Relaxed structures from a DFT study of a free-standing 0.79 nm diameter [100] nanowire of Ta (Im-3m); 9 atoms per repeat

They can include metastable forms, forms that only their symmetry keeps from distorting, and reference structures, such as a clean host or a free molecule. Many lattices were held, and may come from another functional.

A wire (9 Ta atoms), relaxed in PBEsol:
9
Lattice="3.3087 0 0 0 17.6 0 0 -8.8 15.2421" pbc="T F F"
Ta 1.654 4.4 5.362
Ta 0 2.262 5.483
Ta 0 6.538 5.483
Ta 1.654 2.141 7.621
Ta 0 4.4 7.621
Ta 1.654 6.659 7.621
Ta 0 2.262 9.759
Ta 0 6.538 9.759
Ta 1.654 4.4 9.88

A wire (9 Ta atoms, net moment 0.5 μB), relaxed in r2SCAN:
9
Lattice="3.3087 0 0 0 17.6 0 0 -8.8 15.2421" pbc="T F F"
Ta 1.654 4.399 5.332
Ta 0 2.253 5.473
Ta 0 6.548 5.472
Ta 1.654 2.111 7.62
Ta 0 4.4 7.621
Ta 1.654 6.69 7.621
Ta 0 2.251 9.769
Ta 0 6.549 9.77
Ta 1.654 4.4 9.911
